Relaxed point defects in Sc6WO12 (R-3)

Each is one defect in a periodic cell, named by the atoms that it adds and removes. Nearby atoms may have rearranged, and its site needn't be the most stable one. Unless it was free, the lattice is the bulk crystal's, which may come from another functional.

One O vacancy (O71Sc36W6, charge +2), loosely relaxed in r2SCAN:
113
Lattice="0 -10.6715 -2.9092 -9.2418 -5.3357 2.9092 -9.2418 0 -8.7277" pbc="T T T"
O -10.837 -10.496 -10.581
O -12.766 -11.791 -9.268
O -8.453 -7.08 -9.252
O -15.738 -13.18 -9.24
Sc -14.726 -11.343 -8.969
Sc -10.556 -7.039 -9.021
Sc -10.056 -3.296 -8.957
Sc -11.395 -10.417 -8.494
Sc -7.886 -8.952 -8.517
O -10.027 -8.91 -8.254
O -10.38 -12.222 -8.184
O -16.608 -10.882 -8.209
O -7.382 -10.898 -8.203
O -11.966 -2.855 -8.188
O -17.521 -14.759 -7.658
O -13.216 -9.469 -7.67
O -6.188 -7.796 -7.663
O -15.459 -7.749 -7.701
O -12.869 -6.754 -7.654
O -8.667 -1.531 -7.7
O -12.271 -13.588 -6.871
O -14.5 -11.89 -6.888
O -10.26 -6.578 -6.921
O -14.865 -14.641 -6.838
O -7.657 -5.593 -6.849
O -9.856 -3.874 -6.845
O -8.483 -12.428 -6.366
O -11.081 -10.438 -6.353
O -17.349 -9.138 -6.372
O -8.14 -9.134 -6.395
O -6.553 -2.488 -6.365
O -13.052 -4.444 -6.327
Sc -10.061 -8.578 -6.228
Sc -10.586 -12.401 -6.056
Sc -16.31 -10.937 -6.052
Sc -7.112 -10.944 -6.103
Sc -5.982 -4.416 -6.057
Sc -11.728 -2.922 -6.062
Sc -15.144 -4.442 -6.019
W -13.864 -13.344 -5.827
W -9.256 -5.348 -5.81
Sc -12.974 -9.969 -5.556
Sc -3.804 -10.007 -5.577
Sc -16.023 -7.735 -5.599
Sc -6.791 -7.73 -5.582
Sc -12.51 -6.308 -5.557
Sc -8.427 -2.037 -5.589
O -5.768 -9.561 -5.274
O -14.969 -9.546 -5.305
O -14.604 -6.308 -5.276
O -5.395 -6.272 -5.291
O -11.774 -8.233 -5.119
O -12.83 -12.027 -4.827
O -8.719 -6.978 -4.807
O -13.23 -14.789 -4.744
O -10.821 -5.188 -4.74
O -8.265 -4.133 -4.743
O -7.808 -10.73 -4.057
O -5.597 -3.913 -3.959
O -5.236 -1.194 -3.962
O -10.148 -11.958 -3.949
O -3.431 -6.361 -3.529
O -13.171 -9.717 -3.445
O -3.852 -9.7 -3.432
O -6.487 -7.756 -3.442
O -12.783 -6.457 -3.4
Sc -10.113 -14.114 -3.154
Sc -2.458 -8.218 -3.189
Sc -14.748 -6.034 -3.155
Sc -5.92 -9.685 -3.144
Sc -5.414 -5.949 -3.148
Sc -11.86 -8.241 -2.993
W -4.671 -2.649 -2.857
W -9.149 -10.857 -2.795
Sc -12.584 -11.588 -2.739
Sc -3.328 -11.588 -2.667
Sc -8.34 -7.216 -2.662
Sc -11.423 -5.064 -2.679
Sc -2.183 -4.961 -2.661
Sc -6.676 -13.195 -2.625
Sc -7.95 -3.585 -2.635
O -11.965 -13.524 -2.402
O -5.456 -11.581 -2.389
O -10.353 -6.945 -2.408
O -1.089 -6.819 -2.424
O -7.295 -5.486 -2.35
O -10.027 -3.612 -2.362
O -10.817 -10.192 -2.21
O -8.338 -9.33 -2.017
O -8.558 -12.197 -1.779
O -4.061 -4.159 -1.831
O -6.259 -2.421 -1.829
O -3.715 -1.369 -1.82
O -3.041 -8.178 -1.095
O -5.203 -6.521 -1.059
O -0.977 -1.274 -1.08
O -9.867 -14.522 -1.041
O -5.651 -9.276 -1.018
O -12.242 -8.252 -0.928
O -8.44 -7.071 -0.551
O -1.889 -5.106 -0.572
O -11.158 -5.187 -0.547
O -8.116 -3.807 -0.489
Sc -10.509 -7.097 -0.255
Sc -7.039 -5.654 -0.197
W -4.602 -8.001 -0.009
W -0.015 -0.018 0
Sc -7.878 -8.938 0.229
Sc -8.374 -12.724 0.33
Sc -3.734 -4.689 0.264
O -9.96 -8.941 0.521
O -5.695 -4.26 0.568
O -7.634 -5.55 1.892

One O vacancy (O71Sc36W6), loosely relaxed in r2SCAN:
113
Lattice="0 -10.6715 -2.9092 -9.2418 -5.3357 2.9092 -9.2418 0 -8.7277" pbc="T T T"
O -10.818 -10.533 -10.541
O -8.466 -7.087 -9.298
O -12.758 -11.811 -9.233
Sc -14.733 -11.363 -8.983
Sc -10.547 -7.068 -9.002
Sc -10.062 -3.315 -8.961
W -13.849 -7.999 -8.731
W -9.253 -0.019 -8.717
Sc -11.389 -10.428 -8.469
Sc -7.907 -8.954 -8.502
O -10.365 -12.223 -8.159
O -7.374 -10.891 -8.175
O -10.011 -8.93 -8.199
O -11.953 -2.869 -8.178
O -17.516 -14.745 -7.674
O -13.222 -9.47 -7.666
O -15.453 -7.765 -7.692
O -6.228 -7.812 -7.678
O -12.878 -6.74 -7.657
O -8.632 -1.528 -7.686
O -14.866 -14.642 -6.862
O -14.544 -11.905 -6.913
O -10.216 -6.606 -6.907
O -7.656 -5.559 -6.883
O -9.848 -3.852 -6.853
O -12.274 -13.569 -6.85
O -17.348 -9.139 -6.387
O -6.526 -2.485 -6.359
O -8.483 -12.416 -6.327
O -11.114 -10.45 -6.341
O -8.115 -9.149 -6.342
O -13.075 -4.418 -6.334
Sc -16.33 -10.952 -6.084
Sc -10.049 -8.65 -6.112
Sc -15.174 -4.415 -6.058
Sc -5.942 -4.421 -6.068
Sc -10.563 -12.386 -5.962
Sc -7.108 -10.958 -6.004
Sc -11.698 -2.941 -6.034
W -13.879 -13.348 -5.832
W -9.245 -5.353 -5.831
Sc -12.987 -9.954 -5.562
Sc -3.775 -10.012 -5.567
Sc -16.022 -7.737 -5.585
Sc -6.745 -7.746 -5.572
Sc -12.536 -6.277 -5.555
Sc -8.415 -2.029 -5.567
O -14.976 -9.552 -5.311
O -5.743 -9.564 -5.265
O -14.622 -6.288 -5.284
O -5.371 -6.274 -5.317
O -11.834 -8.193 -5.178
O -13.257 -14.797 -4.75
O -12.936 -12.013 -4.826
O -8.661 -6.9 -4.789
O -10.826 -5.148 -4.768
O -8.25 -4.097 -4.763
O -5.548 -3.928 -3.989
O -10.388 -11.992 -3.875
O -7.606 -10.929 -3.865
O -5.253 -1.181 -3.949
O -13.12 -9.712 -3.458
O -3.429 -6.386 -3.528
O -3.844 -9.735 -3.409
O -6.456 -7.774 -3.449
O -12.768 -6.448 -3.413
Sc -2.489 -8.235 -3.178
Sc -5.395 -5.97 -3.187
Sc -10.06 -13.956 -3.114
Sc -5.929 -9.732 -3.138
Sc -14.741 -6.019 -3.142
Sc -11.773 -8.251 -3.043
W -4.636 -2.649 -2.886
Sc -12.454 -11.592 -2.773
W -9.208 -10.682 -2.773
Sc -6.796 -13.09 -2.701
Sc -8.333 -7.21 -2.688
Sc -11.409 -5.046 -2.656
Sc -2.146 -5.003 -2.679
Sc -7.947 -3.608 -2.663
Sc -3.315 -11.609 -2.645
O -12.01 -13.555 -2.368
O -5.394 -11.616 -2.361
O -10.333 -6.886 -2.415
O -1.117 -6.844 -2.411
O -7.258 -5.495 -2.39
O -10.016 -3.606 -2.367
O -8.741 -12.424 -2.012
O -10.855 -10.193 -2.013
O -8.322 -9.226 -2.016
O -4 -4.154 -1.858
O -6.236 -2.479 -1.864
O -3.701 -1.381 -1.809
O -3.027 -8.204 -1.071
O -5.187 -6.525 -1.068
O -0.974 -1.29 -1.06
O -9.918 -14.563 -1.012
O -5.641 -9.283 -1.019
O -12.249 -8.148 -0.987
O -6.544 -13.162 -0.559
O -1.876 -5.127 -0.555
O -8.113 -3.872 -0.556
O -8.436 -7.041 -0.543
O -11.149 -5.154 -0.541
Sc -10.503 -7.047 -0.255
Sc -7.036 -5.612 -0.23
Sc -8.42 -12.715 0.203
Sc -7.898 -8.921 0.209
Sc -3.752 -4.669 0.25
O -7.401 -10.88 0.465
O -9.975 -8.921 0.519
O -5.709 -4.21 0.538
O -7.642 -5.543 1.876

One O vacancy (O71Sc36W6, charge +1, atomic moments summing to 0.8 μB), loosely relaxed in r2SCAN:
113
Lattice="0 -10.6715 -2.9092 -9.2418 -5.3357 2.9092 -9.2418 0 -8.7277" pbc="T T T"
O -10.824 -10.513 -10.553
O -8.458 -7.086 -9.287
O -12.758 -11.801 -9.246
Sc -14.727 -11.356 -8.976
Sc -10.546 -7.047 -9.025
Sc -10.057 -3.297 -8.953
W -9.257 -0.017 -8.721
Sc -11.391 -10.428 -8.478
Sc -7.894 -8.952 -8.513
O -10.373 -12.225 -8.163
O -7.385 -10.893 -8.186
O -10.019 -8.917 -8.237
O -11.958 -2.862 -8.177
O -17.511 -14.756 -7.669
O -13.209 -9.463 -7.668
O -15.457 -7.761 -7.702
O -6.213 -7.808 -7.671
O -12.879 -6.743 -7.652
O -8.658 -1.539 -7.696
O -12.273 -13.575 -6.858
O -14.521 -11.891 -6.897
O -10.237 -6.586 -6.923
O -7.661 -5.581 -6.869
O -14.864 -14.642 -6.847
O -9.854 -3.867 -6.845
O -17.353 -9.141 -6.385
O -8.14 -9.148 -6.356
O -6.547 -2.487 -6.363
O -8.482 -12.427 -6.344
O -11.091 -10.44 -6.34
O -13.064 -4.432 -6.324
Sc -10.063 -8.604 -6.203
Sc -16.322 -10.945 -6.073
Sc -5.976 -4.42 -6.061
Sc -10.571 -12.396 -5.994
Sc -7.11 -10.954 -6.04
Sc -15.162 -4.431 -6.035
Sc -11.714 -2.932 -6.043
W -13.872 -13.347 -5.827
W -9.252 -5.354 -5.819
Sc -12.986 -9.961 -5.563
Sc -3.783 -10.001 -5.567
Sc -16.027 -7.738 -5.597
Sc -6.77 -7.742 -5.578
Sc -12.527 -6.295 -5.552
Sc -8.424 -2.034 -5.574
O -5.75 -9.557 -5.277
O -14.979 -9.547 -5.312
O -14.616 -6.301 -5.278
O -5.382 -6.275 -5.307
O -11.794 -8.215 -5.139
O -12.887 -12.015 -4.826
O -8.701 -6.948 -4.798
O -10.824 -5.171 -4.752
O -8.253 -4.123 -4.756
O -13.241 -14.786 -4.742
O -5.575 -3.924 -3.97
O -5.253 -1.194 -3.957
O -10.273 -12.009 -3.893
O -7.657 -10.853 -3.941
O -13.165 -9.708 -3.456
O -3.425 -6.358 -3.538
O -3.845 -9.716 -3.419
O -6.472 -7.768 -3.449
O -12.784 -6.444 -3.402
Sc -2.476 -8.219 -3.187
Sc -5.404 -5.964 -3.171
Sc -10.078 -14.023 -3.135
Sc -5.931 -9.717 -3.142
Sc -14.755 -6.029 -3.147
Sc -11.843 -8.24 -3.004
W -4.66 -2.648 -2.867
Sc -12.524 -11.583 -2.76
W -9.179 -10.777 -2.782
Sc -6.736 -13.141 -2.661
Sc -3.318 -11.598 -2.655
Sc -8.332 -7.213 -2.666
Sc -11.414 -5.057 -2.663
Sc -2.168 -4.972 -2.665
Sc -7.945 -3.601 -2.65
O -11.992 -13.536 -2.382
O -5.413 -11.604 -2.37
O -10.346 -6.924 -2.414
O -1.101 -6.819 -2.431
O -7.274 -5.496 -2.372
O -10.016 -3.619 -2.37
O -10.853 -10.143 -2.165
O -8.323 -9.269 -2.011
O -8.637 -12.351 -1.92
O -4.029 -4.151 -1.839
O -6.248 -2.459 -1.841
O -3.713 -1.371 -1.816
O -3.029 -8.177 -1.087
O -5.194 -6.523 -1.067
O -0.986 -1.279 -1.066
O -9.896 -14.545 -1.024
O -5.63 -9.282 -1.022
O -12.249 -8.198 -0.948
O -1.883 -5.112 -0.566
O -6.511 -13.173 -0.529
O -8.441 -7.05 -0.545
O -11.148 -5.162 -0.544
O -8.111 -3.854 -0.527
Sc -10.509 -7.065 -0.252
Sc -7.035 -5.634 -0.212
W -4.603 -7.999 -0.009
Sc -7.894 -8.929 0.211
Sc -8.393 -12.718 0.25
Sc -3.744 -4.677 0.263
O -7.385 -10.879 0.482
O -9.972 -8.925 0.519
O -5.704 -4.235 0.558
O -7.641 -5.553 1.885

One interstitial Ag atom (AgO36Sc18W3, net moment 1 μB), relaxed in r2SCAN with the lattice free:
58
Lattice="-0.0344 -0.0689 8.8084 -9.3496 0.0688 8.8449 -4.5039 -7.9607 -8.7271" pbc="T T T"
Sc -6.691 -7.807 -5.51
O -3.627 -5.975 -3.598
Sc -5.638 -5.708 -3.481
O -6.426 -7.752 -3.387
Sc -8.34 -7.298 -2.638
O -4.002 -4.042 -1.808
O -0.936 -1.283 -0.979
O -8.388 -7.027 -0.517
O -5.234 -6.316 -0.547
Sc -7.085 -5.44 -0.227
Sc -10.5 -7.019 -0.109
Sc -3.82 -4.775 0.254
W -0.04 -0.063 0.289
O -2.718 -2.868 0.548
O -5.713 -3.977 0.55
O -12.754 -6.722 1.229
O -6.238 -7.95 1.26
O -7.686 -5.307 1.842
O -10.162 -6.595 1.982
O -3.784 -4.492 2.374
O -6.554 -2.336 2.451
O -3.545 -1.201 2.461
Sc -5.884 -4.269 2.595
Sc -2.455 -2.969 2.655
W -9.201 -5.259 2.977
Sc -12.481 -6.176 3.286
O -5.523 -6.219 3.383
O -1.1 -1.608 3.549
O -8.495 -6.744 4.006
O -10.782 -5.153 4.096
O -8.316 -3.957 4.07
O -5.534 -3.813 4.687
O -2.982 -2.942 4.812
O -5.044 -1.084 4.868
O -8.547 -1.669 5.449
Sc -1.354 -1.789 5.691
Sc -6.801 -0.629 5.793
W -4.502 -2.732 5.89
Sc -11.371 -5.092 6.178
Sc -8.09 -3.551 6.201
O -7.381 -5.469 6.431
O -10.401 -6.919 6.474
O -10.149 -3.519 6.496
Ag -13.513 -7.406 6.634
O -6.238 -2.434 6.792
O -3.584 -1.411 6.925
O -7.524 -0.399 7.983
O -11.234 -5.153 8.317
O -8.197 -3.7 8.277
Sc -10.191 -3.289 8.664
Sc -6.876 -2.256 9.076
Sc -3.361 -0.996 9.065
O -5.379 -0.912 9.416
O -8.747 -1.578 10.023
O -10.017 -3.91 10.752
Sc -5.496 -0.644 11.573
Sc -8.453 -1.959 12.095
O -7.367 -0.167 12.509

One interstitial Li atom (LiO144Sc72W12, charge +1), relaxed in r2SCAN:
229
Lattice="-4.6209 13.3393 -2.9092 -9.2418 -10.6715 -2.9092 0 5.3357 14.5461" pbc="T T T"
O -13.254 1.181 -4.752
O -12.875 3.937 -4.755
O -10.214 4.052 -3.955
O -9.865 6.817 -3.963
O -11.136 0.201 -3.45
Sc -10.559 -1.726 -3.151
Sc -10.083 2.001 -3.143
W -9.238 5.335 -2.907
W -4.622 13.339 -2.886
Sc -8.414 -7.358 -2.684
Sc -7.941 -3.606 -2.664
Sc -6.772 2.929 -2.658
Sc -12.551 4.398 -2.668
Sc -8.412 8.663 -2.663
O -10.361 -6.863 -2.378
O -7.367 -5.543 -2.393
O -10.02 -3.593 -2.379
O -5.709 1.12 -2.38
O -11.968 2.467 -2.371
O -5.402 4.407 -2.371
O -7.364 10.465 -2.372
O -6.198 -2.449 -1.858
O -8.617 3.85 -1.861
O -10.84 5.536 -1.863
O -8.276 6.614 -1.852
O -10.216 -1.276 -1.052
O -7.637 -0.204 -1.05
O -9.853 1.483 -1.052
O -5.596 6.727 -1.05
O -3.029 7.801 -1.05
O -5.247 9.492 -1.042
O -8.467 -7.081 -0.546
O -8.12 -3.792 -0.546
O -3.82 0.925 -0.541
O -6.506 2.858 -0.532
O -12.744 4.196 -0.53
O -3.51 4.215 -0.526
O -8.488 8.94 -0.518
Sc -7.088 -5.613 -0.251
Sc -10.087 -3.329 -0.242
Sc -5.912 0.928 -0.249
Sc -11.701 2.39 -0.238
Sc -2.464 2.41 -0.221
Sc -5.471 4.675 -0.234
Sc -7.092 10.402 -0.241
W -9.237 0.002 -0.003
W -4.626 8.002 0.004
Sc -6.771 -2.398 0.242
Sc -3.282 -0.936 0.226
Sc -8.392 3.328 0.234
Sc -11.399 5.594 0.222
Sc -2.161 5.613 0.238
Sc -7.951 7.076 0.249
Sc -3.775 11.332 0.243
O -5.749 -4.215 0.54
O -5.375 -0.936 0.519
O -10.352 3.788 0.526
O -7.357 5.145 0.533
O -10.042 7.078 0.542
O -5.742 11.796 0.546
O -8.615 -1.488 1.043
O -10.834 0.203 1.051
O -1.586 0.218 1.072
O -8.267 1.277 1.051
O -4.009 6.52 1.052
O -6.225 8.209 1.051
O -3.646 9.28 1.053
O -7.656 -5.554 1.838
O -9.85 -3.848 1.844
O -5.586 1.389 1.852
O -12.275 2.47 1.863
O -3.023 2.467 1.864
O -5.246 4.153 1.861
O -7.664 10.452 1.859
O -6.499 -2.462 2.372
O -3.493 -1.122 2.37
O -8.461 3.597 2.371
O -11.159 5.505 2.361
O -1.895 5.536 2.372
O -8.153 6.884 2.38
O -3.842 11.596 2.38
Sc -5.961 -4.4 2.684
Sc -5.451 -0.66 2.664
Sc -10.543 3.588 2.658
Sc -1.312 3.606 2.669
Sc -7.09 5.075 2.658
Sc -10.141 7.311 2.671
Sc -5.921 11.61 2.665
W -9.241 -5.336 2.887
W -4.624 2.668 2.908
W -9.222 10.685 2.926
Sc -8.386 -1.997 3.128
Sc -7.927 1.735 3.144
Sc -13.079 5.869 3.074
Sc -3.78 6.003 3.144
Sc -6.788 8.272 3.147
Sc -11.387 0.243 3.154
Sc -2.155 0.277 3.161
Sc -3.303 9.73 3.152
O -10.351 -1.56 3.45
O -7.34 -0.19 3.436
O -10.02 1.726 3.439
O -5.747 6.467 3.44
O -12.07 7.751 3.438
O -5.401 9.745 3.447
O -0.775 1.745 3.457
O -2.726 7.803 3.451
O -8.638 -6.835 3.929
O -8.238 -4.06 3.923
O -3.999 1.186 3.964
O -6.215 2.866 3.961
O -12.881 3.928 3.99
O -3.648 3.951 3.955
O -8.608 9.216 3.981
O -8.261 11.963 3.965
O -9.845 6.818 4.74
O -5.673 -3.949 4.838
O -5.238 -1.195 4.767
O -10.193 4.054 4.752
O -0.987 4.067 4.757
O -7.645 5.126 4.761
O -5.593 12.081 4.762
O -5.206 14.889 4.835
O -8.432 -1.745 5.268
O -11.128 0.177 5.292
O -1.876 0.207 5.303
O -8.13 1.544 5.285
O -13.183 6.321 5.29
O -3.856 6.271 5.284
O -6.507 8.202 5.289
O -3.501 9.526 5.296
Sc -10.507 -1.763 5.581
Sc -7.077 -0.258 5.568
Sc -10.099 2 5.567
Sc -0.829 2.021 5.594
Sc -5.931 6.274 5.582
Sc -2.453 7.711 5.592
Sc -5.463 10.001 5.572
Sc -11.621 7.615 5.657
W -9.226 5.322 5.802
W -4.62 13.315 5.836
Sc -7.785 -3.589 5.981
Sc -3.313 4.407 6.037
Sc -3.756 0.688 6.066
Sc -6.778 2.928 6.053
Sc -12.598 4.432 6.056
Sc -8.38 8.675 6.07
Sc -7.935 12.415 6.069
O -9.921 -3.653 6.347
O -5.726 1.13 6.347
O -11.977 2.491 6.346
O -5.407 4.402 6.345
O -2.714 2.487 6.361
O -10.348 9.099 6.369
O -7.335 10.485 6.36
O -10.878 5.605 6.805
O -1.603 5.567 6.836
O -6.209 -2.44 6.895
O -8.643 3.865 6.876
O -8.27 6.612 6.86
O -3.994 11.841 6.871
O -6.203 13.515 6.886
Li -9.243 -5.331 7.277
O -10.225 -1.26 7.648
O -7.66 -0.176 7.66
O -9.869 1.497 7.675
O -5.593 6.727 7.687
O -2.984 7.734 7.742
O -12.259 7.774 7.711
O -5.22 9.474 7.67
O -8.124 -3.906 8.199
O -3.832 0.947 8.203
O -6.527 2.855 8.187
O -3.514 4.24 8.178
O -8.455 8.937 8.202
O -8.137 12.209 8.2
Sc -5.928 0.925 8.478
Sc -11.718 2.425 8.484
Sc -2.461 2.454 8.492
Sc -5.482 4.664 8.477
Sc -10.55 8.932 8.51
Sc -7.085 10.411 8.493
Sc -10.025 -3.197 8.567
W -9.242 0.025 8.71
W -4.637 8.018 8.745
Sc -2.242 5.725 8.89
Sc -6.78 -2.455 8.964
Sc -8.399 3.339 8.975
Sc -11.409 5.628 8.955
Sc -7.931 7.066 8.966
Sc -3.764 11.341 8.979
Sc -6.786 13.597 8.978
O -5.41 -0.947 9.253
O -10.361 3.813 9.251
O -1.119 3.905 9.258
O -7.355 5.138 9.258
O -10.007 7.069 9.263
O -5.733 11.795 9.262
O -5.431 15.085 9.278
O -8.658 -1.552 9.709
O -10.829 0.198 9.774
O -8.27 1.257 9.785
O -4.017 6.522 9.807
O -6.218 8.214 9.786
O -3.671 9.286 9.794
O -5.602 1.376 10.582
O -3.034 2.439 10.561
O -5.255 4.122 10.566
O -7.648 10.473 10.586
O -6.528 -2.487 11.095
O -8.461 3.594 11.099
O -1.791 5.589 11.11
O -8.116 6.872 11.107
O -3.843 11.613 11.108
O -6.522 13.529 11.111
O -3.512 14.9 11.097
Sc -5.486 -0.688 11.39
Sc -7.074 5.068 11.4
Sc -5.937 11.604 11.402
Sc -5.477 15.337 11.418
Sc -1.457 3.589 11.474
W -4.641 2.654 11.621
Sc -3.721 6.029 11.876
Sc -3.32 9.752 11.888
O -2.704 7.835 12.186
O -3.569 3.949 12.618
O -4.003 1.195 12.689
O -1.003 4.061 13.532
O -0.603 6.838 13.53
